Relaxed surfaces of MoNiB (Cmcm)

Miller indices refer to the conventional cell with roughly a = 3.1 Å, b = 12.8 Å, c = 3.0 Å. A slab's termination, or an adsorbate's site, needn't be the most stable one. Unless it was free, the lattice is the bulk crystal's, which may come from another functional.

A (010) slab (4 B, 4 Mo and 4 Ni atoms), relaxed in RPBE:
12
Lattice="3.0726 0 0 0 3.2015 0 0 0 26.5093" pbc="T T F"
Ni 0.768 0 7.33
Mo 2.304 1.601 8.761
B 0.768 0 9.5
B 2.304 0 10.446
Mo 0.768 1.601 11.197
Ni 2.304 0 12.658
Ni 0.768 1.601 13.851
Mo 2.304 0 15.313
B 0.768 1.601 16.063
B 2.304 1.601 17.009
Mo 0.768 0 17.748
Ni 2.304 1.601 19.179

A (010) slab with C added as an adsorbate (16 B, 1 C, 16 Mo and 16 Ni atoms), relaxed in RPBE with the first 32 atoms held:
49
Lattice="0 6.403 0 -6.1451 -3.2015 0 0 0 26.5093" pbc="T T F"
Ni -5.377 0 6.08
Ni -2.304 0 6.08
Ni -5.377 3.202 6.08
Ni -2.304 3.202 6.08
Mo -3.841 -1.601 7.511
Mo -3.841 1.601 7.511
Mo -0.768 1.601 7.511
Mo -0.768 4.802 7.511
B -5.377 0 8.25
B -2.304 0 8.25
B -5.377 3.202 8.25
B -2.304 3.202 8.25
B -3.841 0 9.196
B -0.768 0 9.196
B -3.841 3.202 9.196
B -0.768 3.202 9.196
Mo -5.377 -1.601 9.947
Mo -5.377 1.601 9.947
Mo -2.304 1.601 9.947
Mo -2.304 4.802 9.947
Ni -3.841 0 11.408
Ni -0.768 0 11.408
Ni -3.841 3.202 11.408
Ni -0.768 3.202 11.408
Ni -5.377 -1.601 12.601
Ni -5.377 1.601 12.601
Ni -2.304 1.601 12.601
Ni -2.304 4.802 12.601
Mo -3.841 0 14.063
Mo -0.768 0 14.063
Mo -3.841 3.202 14.063
Mo -0.768 3.202 14.063
B -5.377 -1.566 14.791
B -5.377 1.566 14.791
B -2.304 1.601 14.839
B -2.304 4.802 14.839
B -3.843 -1.593 15.786
B -3.843 1.593 15.786
B -0.766 1.609 15.787
B -0.766 4.794 15.787
Mo -5.377 3.201 16.373
Mo -5.377 0 16.517
Mo -2.336 0 16.522
Mo -2.274 3.201 16.521
Ni -4.042 -1.851 18.045
Ni -0.568 1.35 18.044
Ni -4.042 1.851 18.046
Ni -0.568 5.053 18.044
C -5.378 3.202 18.521

A (010) slab with C added as an adsorbate (16 B, 1 C, 16 Mo and 16 Ni atoms), relaxed in RPBE with the first 32 atoms held:
49
Lattice="0 6.403 0 -6.1451 -3.2015 0 0 0 26.5093" pbc="T T F"
Ni -5.377 0 6.08
Ni -2.304 0 6.08
Ni -5.377 3.202 6.08
Ni -2.304 3.202 6.08
Mo -3.841 -1.601 7.511
Mo -3.841 1.601 7.511
Mo -0.768 1.601 7.511
Mo -0.768 4.802 7.511
B -5.377 0 8.25
B -2.304 0 8.25
B -5.377 3.202 8.25
B -2.304 3.202 8.25
B -3.841 0 9.196
B -0.768 0 9.196
B -3.841 3.202 9.196
B -0.768 3.202 9.196
Mo -5.377 -1.601 9.947
Mo -5.377 1.601 9.947
Mo -2.304 1.601 9.947
Mo -2.304 4.802 9.947
Ni -3.841 0 11.408
Ni -0.768 0 11.408
Ni -3.841 3.202 11.408
Ni -0.768 3.202 11.408
Ni -5.377 -1.601 12.601
Ni -5.377 1.601 12.601
Ni -2.304 1.601 12.601
Ni -2.304 4.802 12.601
Mo -3.841 0 14.063
Mo -0.768 0 14.063
Mo -3.841 3.202 14.063
Mo -0.768 3.202 14.063
B -5.377 -1.601 14.811
B -5.377 1.601 14.826
B -2.28 1.601 14.79
B -2.329 4.802 14.79
B -3.808 1.601 15.711
B -0.801 4.802 15.711
B -3.875 -1.601 15.78
B -0.734 1.601 15.78
Mo -2.304 0 16.471
Mo -2.304 3.202 16.471
Mo -5.377 0.101 16.6
Mo -5.377 3.101 16.6
Ni -3.77 -1.601 17.893
Ni -0.838 1.601 17.893
C -5.377 1.601 18.082
Ni -3.541 1.601 18.058
Ni -1.068 4.802 18.058

A (010) slab with O added as an adsorbate (16 B, 16 Mo, 16 Ni and 1 O atoms), relaxed in RPBE with the first 32 atoms held:
49
Lattice="0 6.403 0 -6.1451 -3.2015 0 0 0 26.5093" pbc="T T F"
Ni -5.377 0 6.08
Ni -2.304 0 6.08
Ni -5.377 3.202 6.08
Ni -2.304 3.202 6.08
Mo -3.841 -1.601 7.511
Mo -3.841 1.601 7.511
Mo -0.768 1.601 7.511
Mo -0.768 4.802 7.511
B -5.377 0 8.25
B -2.304 0 8.25
B -5.377 3.202 8.25
B -2.304 3.202 8.25
B -3.841 0 9.196
B -0.768 0 9.196
B -3.841 3.202 9.196
B -0.768 3.202 9.196
Mo -5.377 -1.601 9.947
Mo -5.377 1.601 9.947
Mo -2.304 1.601 9.947
Mo -2.304 4.802 9.947
Ni -3.841 0 11.408
Ni -0.768 0 11.408
Ni -3.841 3.202 11.408
Ni -0.768 3.202 11.408
Ni -5.377 -1.601 12.601
Ni -5.377 1.601 12.601
Ni -2.304 1.601 12.601
Ni -2.304 4.802 12.601
Mo -3.841 0 14.063
Mo -0.768 0 14.063
Mo -3.841 3.202 14.063
Mo -0.768 3.202 14.063
B -5.377 -1.617 14.827
B -5.377 1.625 14.802
B -2.302 1.6 14.806
B -2.307 4.801 14.806
B -3.846 -1.601 15.769
B -3.846 1.614 15.753
B -0.762 1.601 15.769
B -0.763 4.816 15.754
Mo -5.377 0.031 16.461
Mo -2.331 -0.004 16.485
Mo -2.278 3.198 16.485
Mo -5.377 3.2 16.577
Ni -3.871 -1.613 17.941
Ni -3.72 1.539 17.924
Ni -0.738 1.589 17.941
Ni -0.889 4.74 17.925
O -5.377 -2.756 18.511

A (010) slab with O added as an adsorbate (16 B, 16 Mo, 16 Ni and 1 O atoms), relaxed in RPBE with the first 32 atoms held:
49
Lattice="0 6.403 0 -6.1451 -3.2015 0 0 0 26.5093" pbc="T T F"
Ni -5.377 0 6.08
Ni -2.304 0 6.08
Ni -5.377 3.202 6.08
Ni -2.304 3.202 6.08
Mo -3.841 -1.601 7.511
Mo -3.841 1.601 7.511
Mo -0.768 1.601 7.511
Mo -0.768 4.802 7.511
B -5.377 0 8.25
B -2.304 0 8.25
B -5.377 3.202 8.25
B -2.304 3.202 8.25
B -3.841 0 9.196
B -0.768 0 9.196
B -3.841 3.202 9.196
B -0.768 3.202 9.196
Mo -5.377 -1.601 9.947
Mo -5.377 1.601 9.947
Mo -2.304 1.601 9.947
Mo -2.304 4.802 9.947
Ni -3.841 0 11.408
Ni -0.768 0 11.408
Ni -3.841 3.202 11.408
Ni -0.768 3.202 11.408
Ni -5.377 -1.601 12.601
Ni -5.377 1.601 12.601
Ni -2.304 1.601 12.601
Ni -2.304 4.802 12.601
Mo -3.841 0 14.063
Mo -0.768 0 14.063
Mo -3.841 3.202 14.063
Mo -0.768 3.202 14.063
B -5.377 -1.612 14.807
B -5.377 1.612 14.807
B -2.304 1.601 14.819
B -2.304 4.802 14.819
B -3.846 -1.611 15.765
B -3.846 1.611 15.765
B -0.763 1.59 15.765
B -0.763 4.813 15.765
Mo -5.377 0 16.463
Mo -2.352 0 16.505
Mo -5.377 3.202 16.521
Mo -2.257 3.202 16.505
Ni -3.881 -1.628 17.938
Ni -3.881 1.628 17.938
Ni -0.728 1.574 17.938
Ni -0.728 4.829 17.938
O -5.377 3.202 18.501

A (010) slab with O added as an adsorbate (16 B, 16 Mo, 16 Ni and 1 O atoms), relaxed in RPBE with the first 32 atoms held:
49
Lattice="0 6.403 0 -6.1451 -3.2015 0 0 0 26.5093" pbc="T T F"
Ni -5.377 0 6.08
Ni -2.304 0 6.08
Ni -5.377 3.202 6.08
Ni -2.304 3.202 6.08
Mo -3.841 -1.601 7.511
Mo -3.841 1.601 7.511
Mo -0.768 1.601 7.511
Mo -0.768 4.802 7.511
B -5.377 0 8.25
B -2.304 0 8.25
B -5.377 3.202 8.25
B -2.304 3.202 8.25
B -3.841 0 9.196
B -0.768 0 9.196
B -3.841 3.202 9.196
B -0.768 3.202 9.196
Mo -5.377 -1.601 9.947
Mo -5.377 1.601 9.947
Mo -2.304 1.601 9.947
Mo -2.304 4.802 9.947
Ni -3.841 0 11.408
Ni -0.768 0 11.408
Ni -3.841 3.202 11.408
Ni -0.768 3.202 11.408
Ni -5.377 -1.601 12.601
Ni -5.377 1.601 12.601
Ni -2.304 1.601 12.601
Ni -2.304 4.802 12.601
Mo -3.841 0 14.063
Mo -0.768 0 14.063
Mo -3.841 3.202 14.063
Mo -0.768 3.202 14.063
B -5.377 -1.601 14.827
B -5.377 1.601 14.796
B -2.277 1.601 14.791
B -2.332 4.802 14.791
B -3.808 1.601 15.713
B -0.801 4.802 15.713
B -3.891 -1.601 15.791
B -0.718 1.601 15.791
Mo -2.304 0 16.465
Mo -2.304 3.202 16.465
Mo -5.377 0.121 16.571
Mo -5.377 3.081 16.571
Ni -3.767 -1.601 17.889
Ni -0.841 1.601 17.889
Ni -3.476 1.601 18.033
Ni -1.133 4.802 18.033
O -5.377 1.601 18.189
